Relaxed crystal structures

NbPd3 (I4/mmm), relaxed in r2SCAN+rVV10:
{"group": "I4/mmm", "cell": {"a": 3.887, "c": 7.996}, "sites": [["Nb", "2a", 0, 0, 0], ["Pd", "2b", 0, 0, 0.5], ["Pd", "4d", 0, 0.5, 0.25]]}

NbPt3 (I4/mmm), relaxed in r2SCAN+rVV10:
{"group": "I4/mmm", "cell": {"a": 3.925, "c": 8.039}, "sites": [["Nb", "2a", 0, 0, 0], ["Pt", "2b", 0, 0, 0.5], ["Pt", "4d", 0, 0.5, 0.25]]}

NbPt2 (Immm), relaxed in r2SCAN+rVV10:
{"group": "Immm", "cell": {"a": 2.797, "b": 8.488, "c": 3.96}, "sites": [["Nb", "2a", 0, 0, 0], ["Pt", "4g", 0, 0.3354, 0]]}

NbNiPt2 (I4/mmm), relaxed in r2SCAN+rVV10:
{"group": "I4/mmm", "cell": {"a": 3.843, "c": 7.797}, "sites": [["Nb", "2a", 0, 0, 0], ["Ni", "2b", 0, 0, 0.5], ["Pt", "4d", 0, 0.5, 0.25]]}

NbPt3 (Pmmn), relaxed in r2SCAN+rVV10:
{"group": "Pmmn", "origin": 2, "cell": {"a": 4.575, "b": 5.551, "c": 4.879}, "sites": [["Nb", "2a", 0.25, 0.25, 0.159], ["Pt", "2b", 0.25, 0.75, 0.1597], ["Pt", "4e", 0.25, 0.5001, 0.6653]]}

NbPt2Zn (I4/mmm), relaxed in r2SCAN:
{"group": "I4/mmm", "cell": {"a": 3.973, "c": 7.784}, "sites": [["Nb", "2a", 0, 0, 0], ["Zn", "2b", 0, 0, 0.5], ["Pt", "4d", 0, 0.5, 0.25]]}

NbVPt4 (Pmmm), relaxed in r2SCAN+rVV10:
{"group": "Pmmm", "cell": {"a": 2.76, "b": 8.399, "c": 3.901}, "sites": [["Nb", "1a", 0, 0, 0], ["V", "1h", 0.5, 0.5, 0.5], ["Pt", "2m", 0, 0.3402, 0], ["Pt", "2p", 0.5, 0.1684, 0.5]]}

TaNbPt4 (C2/m), relaxed in r2SCAN:
{"group": "C2/m", "cell": {"a": 8.98, "b": 3.951, "c": 5.629, "beta": 108.27}, "sites": [["Nb", "2a", 0, 0, 0], ["Ta", "2c", 0, 0, 0.5], ["Pt", "4i", 0.3363, 0, 0.1687], ["Pt", "4i", 0.3357, 0, 0.6674]]}

NbGa3 (I4/mmm), relaxed in r2SCAN+rVV10:
{"group": "I4/mmm", "cell": {"a": 3.78, "c": 8.69}, "sites": [["Nb", "2a", 0, 0, 0], ["Ga", "2b", 0, 0, 0.5], ["Ga", "4d", 0, 0.5, 0.25]]}
